Relaxed surfaces of Zn3GaLiO5 (Pna21)

Miller indices refer to the conventional cell with roughly a = 5.5 Å, b = 16.1 Å, c = 5.1 Å. A slab's termination, or an adsorbate's site, needn't be the most stable one. Unless it was free, the lattice is the bulk crystal's, which may come from another functional.

A (100) slab with OH added as an adsorbate (8 Ga, 1 H, 8 Li, 41 O and 24 Zn atoms, net moment 1 μB), relaxed in r2SCAN with the first 50 atoms held:
82
Lattice="5.1381 0 0 0 15.9982 0 0 0 23.4455" pbc="T T F"
O 2.024 11.163 5.741
O 1.84 1.58 5.817
O 1.982 7.962 5.924
O 1.912 14.384 5.906
Li 0.048 1.597 5.982
O 1.952 4.884 5.98
Zn 0.256 11.134 6.121
Zn 0.099 4.773 6.235
Zn 0.167 8.035 6.205
Ga 0.189 14.401 6.252
Zn 2.542 3.119 6.557
Li 2.594 9.613 6.61
Zn 2.539 0.105 6.673
Ga 2.559 6.444 6.715
O 4.419 6.434 6.728
Zn 2.563 12.685 6.696
O 4.56 12.829 6.75
O 4.478 3.162 6.762
O 4.511 15.889 6.79
O 4.509 9.637 6.928
O 1.951 6.416 8.507
Zn 5.08 3.187 8.625
O 1.96 12.813 8.576
Zn 5.13 0.02 8.719
O 1.95 0.066 8.654
O 1.937 3.122 8.676
Li 5.113 6.408 8.695
O 1.83 9.617 8.657
Ga 5.129 9.6 8.7
Zn 0.045 12.812 8.766
Zn 2.575 4.823 9.43
Ga 2.537 1.579 9.521
O 4.515 4.811 9.525
Zn 2.528 7.998 9.498
O 4.51 8.096 9.548
Li 2.533 14.391 9.51
O 4.39 1.594 9.558
O 4.516 11.137 9.557
Zn 2.5 11.243 9.57
O 4.509 14.396 9.656
O 1.94 1.602 11.29
Li 5.102 1.607 11.436
Zn 5.069 4.756 11.376
O 1.947 4.862 11.388
O 1.94 7.902 11.398
Zn 5.097 8.001 11.447
O 1.946 11.187 11.421
O 1.821 14.404 11.387
Ga 5.106 14.419 11.424
Zn 0.006 11.175 11.516
Ga 2.555 6.388 12.248
Zn 2.52 0.018 12.313
Zn 2.572 3.144 12.269
O 4.508 3.197 12.343
O 4.397 6.389 12.287
Li 2.541 9.584 12.253
Zn 2.501 12.825 12.313
O 4.507 12.873 12.286
O 4.493 15.923 12.265
O 4.519 9.587 12.438
O 1.927 6.363 14.019
O 1.885 0.109 14.162
O 1.911 3.123 14.159
Zn 5.05 3.223 14.233
O 1.845 9.568 14.232
Ga 5.122 9.556 14.232
O 1.918 12.854 14.199
Zn 5.056 15.989 14.208
Li 5.134 6.403 14.28
Zn 5.123 12.87 14.31
Zn 2.723 7.946 14.749
Zn 2.661 11.224 14.715
Zn 2.687 4.76 14.803
O 4.521 11.136 14.945
O 4.332 1.599 14.976
O 4.54 8.045 15.021
O 4.357 14.419 15.001
Li 2.505 14.481 15.003
Ga 2.515 1.575 15.143
O 4.505 4.827 15.068
H 0.873 1.635 16.761
O 1.836 1.676 16.797

A (100) slab with OH added as an adsorbate (8 Ga, 1 H, 8 Li, 41 O and 24 Zn atoms, net moment 1 μB), relaxed in r2SCAN with the first 50 atoms held:
82
Lattice="5.1381 0 0 0 15.9982 0 0 0 23.4455" pbc="T T F"
O 2.024 11.163 5.741
O 1.84 1.58 5.817
O 1.982 7.962 5.924
O 1.912 14.384 5.906
Li 0.048 1.597 5.982
O 1.952 4.884 5.98
Zn 0.256 11.134 6.121
Zn 0.099 4.773 6.235
Zn 0.167 8.035 6.205
Ga 0.189 14.401 6.252
Zn 2.542 3.119 6.557
Li 2.594 9.613 6.61
Zn 2.539 0.105 6.673
Ga 2.559 6.444 6.715
O 4.419 6.434 6.728
Zn 2.563 12.685 6.696
O 4.56 12.829 6.75
O 4.478 3.162 6.762
O 4.511 15.889 6.79
O 4.509 9.637 6.928
O 1.951 6.416 8.507
Zn 5.08 3.187 8.625
O 1.96 12.813 8.576
Zn 5.13 0.02 8.719
O 1.95 0.066 8.654
O 1.937 3.122 8.676
Li 5.113 6.408 8.695
O 1.83 9.617 8.657
Ga 5.129 9.6 8.7
Zn 0.045 12.812 8.766
Zn 2.575 4.823 9.43
Ga 2.537 1.579 9.521
O 4.515 4.811 9.525
Zn 2.528 7.998 9.498
O 4.51 8.096 9.548
Li 2.533 14.391 9.51
O 4.39 1.594 9.558
O 4.516 11.137 9.557
Zn 2.5 11.243 9.57
O 4.509 14.396 9.656
O 1.94 1.602 11.29
Li 5.102 1.607 11.436
Zn 5.069 4.756 11.376
O 1.947 4.862 11.388
O 1.94 7.902 11.398
Zn 5.097 8.001 11.447
O 1.946 11.187 11.421
O 1.821 14.404 11.387
Ga 5.106 14.419 11.424
Zn 0.006 11.175 11.516
Zn 2.603 3.174 12.156
O 4.516 3.179 12.277
Ga 2.539 6.373 12.299
O 4.389 6.385 12.293
Li 2.542 9.577 12.253
Zn 2.505 12.821 12.314
O 4.508 12.873 12.282
O 4.487 15.915 12.293
Zn 2.509 0.029 12.35
O 4.521 9.586 12.439
O 1.873 3.159 13.935
Zn 5.048 3.274 14.132
O 1.933 6.29 14.087
O 1.845 9.548 14.239
Ga 5.118 9.553 14.235
O 1.919 12.858 14.196
Zn 5.043 0.009 14.255
O 1.895 0.203 14.28
Li 5.111 6.396 14.268
Zn 5.116 12.883 14.326
Zn 2.653 11.216 14.699
Zn 2.709 7.907 14.755
O 4.516 11.137 14.942
O 4.354 1.663 14.96
Ga 2.542 1.769 15.032
O 4.429 4.814 15.026
O 4.529 8.042 15.025
O 4.384 14.433 15.042
Li 2.548 14.483 14.976
Zn 2.557 4.628 15.068
O 2.188 2.934 16.484
H 1.281 2.889 16.808

A (100) slab with OH added as an adsorbate (8 Ga, 1 H, 8 Li, 41 O and 24 Zn atoms, net moment 1 μB), relaxed in r2SCAN with the first 50 atoms held:
82
Lattice="5.1381 0 0 0 15.9982 0 0 0 23.4455" pbc="T T F"
O 2.024 11.163 5.741
O 1.84 1.58 5.817
O 1.982 7.962 5.924
O 1.912 14.384 5.906
Li 0.048 1.597 5.982
O 1.952 4.884 5.98
Zn 0.256 11.134 6.121
Zn 0.099 4.773 6.235
Zn 0.167 8.035 6.205
Ga 0.189 14.401 6.252
Zn 2.542 3.119 6.557
Li 2.594 9.613 6.61
Zn 2.539 0.105 6.673
Ga 2.559 6.444 6.715
O 4.419 6.434 6.728
Zn 2.563 12.685 6.696
O 4.56 12.829 6.75
O 4.478 3.162 6.762
O 4.511 15.889 6.79
O 4.509 9.637 6.928
O 1.951 6.416 8.507
Zn 5.08 3.187 8.625
O 1.96 12.813 8.576
Zn 5.13 0.02 8.719
O 1.95 0.066 8.654
O 1.937 3.122 8.676
Li 5.113 6.408 8.695
O 1.83 9.617 8.657
Ga 5.129 9.6 8.7
Zn 0.045 12.812 8.766
Zn 2.575 4.823 9.43
Ga 2.537 1.579 9.521
O 4.515 4.811 9.525
Zn 2.528 7.998 9.498
O 4.51 8.096 9.548
Li 2.533 14.391 9.51
O 4.39 1.594 9.558
O 4.516 11.137 9.557
Zn 2.5 11.243 9.57
O 4.509 14.396 9.656
O 1.94 1.602 11.29
Li 5.102 1.607 11.436
Zn 5.069 4.756 11.376
O 1.947 4.862 11.388
O 1.94 7.902 11.398
Zn 5.097 8.001 11.447
O 1.946 11.187 11.421
O 1.821 14.404 11.387
Ga 5.106 14.419 11.424
Zn 0.006 11.175 11.516
Zn 2.596 3.174 12.161
Zn 2.512 0.028 12.346
O 4.511 3.183 12.286
Ga 2.541 6.374 12.294
O 4.391 6.387 12.292
Li 2.541 9.578 12.252
Zn 2.506 12.821 12.312
O 4.509 12.872 12.282
O 4.489 15.914 12.29
O 4.521 9.586 12.44
O 1.858 3.158 13.944
Zn 5.039 3.274 14.15
O 1.934 6.299 14.08
O 1.848 9.551 14.237
Ga 5.122 9.554 14.235
O 1.922 12.858 14.195
O 1.902 0.201 14.279
Li 5.119 6.408 14.261
Zn 5.12 12.883 14.328
Zn 5.056 15.99 14.251
Zn 2.659 11.218 14.697
Zn 2.715 7.912 14.75
O 4.364 1.645 14.937
O 4.52 11.136 14.945
Ga 2.555 1.773 15.01
Zn 2.559 4.64 15.05
O 4.436 4.832 15.011
O 4.533 8.045 15.027
Li 2.556 14.483 14.972
O 4.389 14.429 15.053
O 2.225 2.984 16.44
H 2.896 2.921 17.127

A (100) slab with OH added as an adsorbate (8 Ga, 1 H, 8 Li, 41 O and 24 Zn atoms, net moment 1 μB), relaxed in r2SCAN with the first 50 atoms held:
82
Lattice="5.1381 0 0 0 15.9982 0 0 0 23.4455" pbc="T T F"
O 2.024 11.163 5.741
O 1.84 1.58 5.817
O 1.982 7.962 5.924
O 1.912 14.384 5.906
Li 0.048 1.597 5.982
O 1.952 4.884 5.98
Zn 0.256 11.134 6.121
Zn 0.099 4.773 6.235
Zn 0.167 8.035 6.205
Ga 0.189 14.401 6.252
Zn 2.542 3.119 6.557
Li 2.594 9.613 6.61
Zn 2.539 0.105 6.673
Ga 2.559 6.444 6.715
O 4.419 6.434 6.728
Zn 2.563 12.685 6.696
O 4.56 12.829 6.75
O 4.478 3.162 6.762
O 4.511 15.889 6.79
O 4.509 9.637 6.928
O 1.951 6.416 8.507
Zn 5.08 3.187 8.625
O 1.96 12.813 8.576
Zn 5.13 0.02 8.719
O 1.95 0.066 8.654
O 1.937 3.122 8.676
Li 5.113 6.408 8.695
O 1.83 9.617 8.657
Ga 5.129 9.6 8.7
Zn 0.045 12.812 8.766
Zn 2.575 4.823 9.43
Ga 2.537 1.579 9.521
O 4.515 4.811 9.525
Zn 2.528 7.998 9.498
O 4.51 8.096 9.548
Li 2.533 14.391 9.51
O 4.39 1.594 9.558
O 4.516 11.137 9.557
Zn 2.5 11.243 9.57
O 4.509 14.396 9.656
O 1.94 1.602 11.29
Li 5.102 1.607 11.436
Zn 5.069 4.756 11.376
O 1.947 4.862 11.388
O 1.94 7.902 11.398
Zn 5.097 8.001 11.447
O 1.946 11.187 11.421
O 1.821 14.404 11.387
Ga 5.106 14.419 11.424
Zn 0.006 11.175 11.516
Zn 2.568 3.223 12.237
O 4.394 6.369 12.248
Zn 2.55 15.984 12.232
Ga 2.556 6.41 12.269
Li 2.52 9.536 12.319
Zn 2.501 12.796 12.337
O 4.5 12.885 12.275
O 4.513 15.934 12.293
O 4.504 3.176 12.369
O 4.514 9.586 12.428
O 1.829 6.346 13.914
O 1.925 0.128 14.173
Zn 5.093 3.304 14.215
Li 5.064 6.445 14.166
O 1.891 12.811 14.202
Zn 5.085 15.917 14.248
O 1.946 3.233 14.286
O 1.76 9.472 14.347
Ga 5.03 9.489 14.257
Zn 5.082 12.825 14.354
Ga 2.703 1.649 14.713
Zn 2.566 11.135 14.731
O 4.439 11.102 14.934
O 4.44 1.62 15.031
O 4.412 4.84 15.02
O 4.386 7.989 14.99
Li 2.576 14.389 14.969
O 4.394 14.405 15.069
Zn 2.567 5.094 15.209
Zn 2.501 7.829 15.172
O 2.069 6.417 16.555
H 1.125 6.428 16.751

A (100) slab (8 Ga, 8 Li, 40 O and 24 Zn atoms), relaxed in r2SCAN with the first 50 atoms held:
80
Lattice="5.1381 0 0 0 15.9982 0 0 0 23.4455" pbc="T T F"
O 2.024 11.163 5.741
O 1.84 1.58 5.817
O 1.982 7.962 5.924
O 1.912 14.384 5.906
Li 0.048 1.597 5.982
O 1.952 4.884 5.98
Zn 0.256 11.134 6.121
Zn 0.099 4.773 6.235
Zn 0.167 8.035 6.205
Ga 0.189 14.401 6.252
Zn 2.542 3.119 6.557
Li 2.594 9.613 6.61
Zn 2.539 0.105 6.673
Ga 2.559 6.444 6.715
O 4.419 6.434 6.728
Zn 2.563 12.685 6.696
O 4.56 12.829 6.75
O 4.478 3.162 6.762
O 4.511 15.889 6.79
O 4.509 9.637 6.928
O 1.951 6.416 8.507
Zn 5.08 3.187 8.625
O 1.96 12.813 8.576
Zn 5.13 0.02 8.719
O 1.95 0.066 8.654
O 1.937 3.122 8.676
Li 5.113 6.408 8.695
O 1.83 9.617 8.657
Ga 5.129 9.6 8.7
Zn 0.045 12.812 8.766
Zn 2.575 4.823 9.43
Ga 2.537 1.579 9.521
O 4.515 4.811 9.525
Zn 2.528 7.998 9.498
O 4.51 8.096 9.548
Li 2.533 14.391 9.51
O 4.39 1.594 9.558
O 4.516 11.137 9.557
Zn 2.5 11.243 9.57
O 4.509 14.396 9.656
O 1.94 1.602 11.29
Li 5.102 1.607 11.436
Zn 5.069 4.756 11.376
O 1.947 4.862 11.388
O 1.94 7.902 11.398
Zn 5.097 8.001 11.447
O 1.946 11.187 11.421
O 1.821 14.404 11.387
Ga 5.106 14.419 11.424
Zn 0.006 11.175 11.516
Zn 2.614 3.187 12.179
Ga 2.561 6.399 12.246
Li 2.544 9.591 12.249
Zn 2.561 15.977 12.226
O 4.4 6.381 12.29
Zn 2.512 12.811 12.32
O 4.506 12.876 12.27
O 4.52 15.934 12.29
O 4.53 3.184 12.369
O 4.519 9.581 12.438
O 1.94 6.361 14.018
O 1.943 0.105 14.156
O 1.991 3.168 14.195
Zn 5.13 3.312 14.247
O 1.847 9.564 14.221
Ga 5.126 9.553 14.23
O 1.908 12.836 14.184
Li 0.023 6.38 14.33
Zn 5.107 15.892 14.267
Zn 5.11 12.88 14.388
Ga 2.758 1.596 14.69
Zn 2.733 7.964 14.742
Zn 2.665 11.224 14.711
Zn 2.826 4.863 14.825
O 4.482 1.613 15.035
O 4.549 8.036 15.021
O 4.519 11.115 14.965
Li 2.618 14.403 14.964
O 4.411 14.419 15.131
O 4.594 4.833 15.206

A (100) slab with OH added as an adsorbate (8 Ga, 1 H, 8 Li, 41 O and 24 Zn atoms, net moment 1 μB), relaxed in HSE06+D4 with the first 50 atoms held:
82
Lattice="5.1381 0 0 0 15.9982 0 0 0 23.4455" pbc="T T F"
O 2.024 11.163 5.741
O 1.84 1.58 5.817
O 1.982 7.962 5.924
O 1.912 14.384 5.906
Li 0.048 1.597 5.982
O 1.952 4.884 5.98
Zn 0.256 11.134 6.121
Zn 0.099 4.773 6.235
Zn 0.167 8.035 6.205
Ga 0.189 14.401 6.252
Zn 2.542 3.119 6.557
Li 2.594 9.613 6.61
Zn 2.539 0.105 6.673
Ga 2.559 6.444 6.715
O 4.419 6.434 6.728
Zn 2.563 12.685 6.696
O 4.56 12.829 6.75
O 4.478 3.162 6.762
O 4.511 15.889 6.79
O 4.509 9.637 6.928
O 1.951 6.416 8.507
Zn 5.08 3.187 8.625
O 1.96 12.813 8.576
Zn 5.13 0.02 8.719
O 1.95 0.066 8.654
O 1.937 3.122 8.676
Li 5.113 6.408 8.695
O 1.83 9.617 8.657
Ga 5.129 9.6 8.7
Zn 0.045 12.812 8.766
Zn 2.575 4.823 9.43
Ga 2.537 1.579 9.521
O 4.515 4.811 9.525
Zn 2.528 7.998 9.498
O 4.51 8.096 9.548
Li 2.533 14.391 9.51
O 4.39 1.594 9.558
O 4.516 11.137 9.557
Zn 2.5 11.243 9.57
O 4.509 14.396 9.656
O 1.94 1.602 11.29
Li 5.102 1.607 11.436
Zn 5.069 4.756 11.376
O 1.947 4.862 11.388
O 1.94 7.902 11.398
Zn 5.097 8.001 11.447
O 1.946 11.187 11.421
O 1.821 14.404 11.387
Ga 5.106 14.419 11.424
Zn 0.006 11.175 11.516
Ga 2.55 6.381 12.241
Li 2.542 9.568 12.229
Zn 2.528 0.039 12.268
Zn 2.59 3.156 12.272
O 4.518 3.174 12.325
O 4.384 6.402 12.267
Zn 2.5 12.823 12.284
O 4.513 12.883 12.3
O 4.499 15.897 12.292
O 4.514 9.603 12.435
O 1.904 6.368 13.996
O 1.941 0.105 14.13
Zn 0.002 0.165 14.147
O 1.921 3.117 14.176
Zn 5.053 3.293 14.233
Ga 5.125 9.537 14.212
O 1.843 9.569 14.214
Zn 0.043 12.779 14.228
O 1.964 12.865 14.201
Li 5.116 6.371 14.306
Zn 2.708 7.921 14.734
Zn 2.665 11.197 14.707
Zn 2.702 4.78 14.82
O 4.53 11.13 14.937
O 4.411 14.441 14.881
Li 2.486 14.507 14.933
O 4.349 1.627 15.02
O 4.523 8.057 15.01
Ga 2.54 1.6 15.135
O 4.493 4.861 15.116
H 0.857 1.597 16.721
O 1.803 1.426 16.759

A (100) slab (8 Ga, 8 Li, 40 O and 24 Zn atoms), relaxed in HSE06+D4 with the first 50 atoms held:
80
Lattice="5.1381 0 0 0 15.9982 0 0 0 23.4455" pbc="T T F"
O 2.024 11.163 5.741
O 1.84 1.58 5.817
O 1.982 7.962 5.924
O 1.912 14.384 5.906
Li 0.048 1.597 5.982
O 1.952 4.884 5.98
Zn 0.256 11.134 6.121
Zn 0.099 4.773 6.235
Zn 0.167 8.035 6.205
Ga 0.189 14.401 6.252
Zn 2.542 3.119 6.557
Li 2.594 9.613 6.61
Zn 2.539 0.105 6.673
Ga 2.559 6.444 6.715
O 4.419 6.434 6.728
Zn 2.563 12.685 6.696
O 4.56 12.829 6.75
O 4.478 3.162 6.762
O 4.511 15.889 6.79
O 4.509 9.637 6.928
O 1.951 6.416 8.507
Zn 5.08 3.187 8.625
O 1.96 12.813 8.576
Zn 5.13 0.02 8.719
O 1.95 0.066 8.654
O 1.937 3.122 8.676
Li 5.113 6.408 8.695
O 1.83 9.617 8.657
Ga 5.129 9.6 8.7
Zn 0.045 12.812 8.766
Zn 2.575 4.823 9.43
Ga 2.537 1.579 9.521
O 4.515 4.811 9.525
Zn 2.528 7.998 9.498
O 4.51 8.096 9.548
Li 2.533 14.391 9.51
O 4.39 1.594 9.558
O 4.516 11.137 9.557
Zn 2.5 11.243 9.57
O 4.509 14.396 9.656
O 1.94 1.602 11.29
Li 5.102 1.607 11.436
Zn 5.069 4.756 11.376
O 1.947 4.862 11.388
O 1.94 7.902 11.398
Zn 5.097 8.001 11.447
O 1.946 11.187 11.421
O 1.821 14.404 11.387
Ga 5.106 14.419 11.424
Zn 0.006 11.175 11.516
Zn 2.618 3.187 12.161
Ga 2.56 6.398 12.233
Li 2.545 9.594 12.229
Zn 2.566 15.977 12.205
O 4.529 3.178 12.35
O 4.392 6.381 12.272
Zn 2.515 12.813 12.303
O 4.508 12.878 12.255
O 4.522 15.934 12.277
O 4.513 9.582 12.422
O 1.944 6.362 14.001
O 1.953 0.107 14.139
O 2 3.161 14.18
Zn 0 3.307 14.223
O 1.846 9.567 14.194
Ga 5.129 9.553 14.203
O 1.919 12.836 14.168
Li 0.029 6.386 14.325
Zn 5.118 15.899 14.256
Zn 5.124 12.878 14.378
Ga 2.762 1.593 14.668
Zn 2.729 7.968 14.718
Zn 2.665 11.221 14.699
Zn 2.818 4.861 14.809
O 4.52 11.111 14.933
Li 2.636 14.397 14.915
O 4.479 1.615 15.017
O 4.548 8.038 14.986
O 4.41 14.419 15.098
O 4.593 4.837 15.161
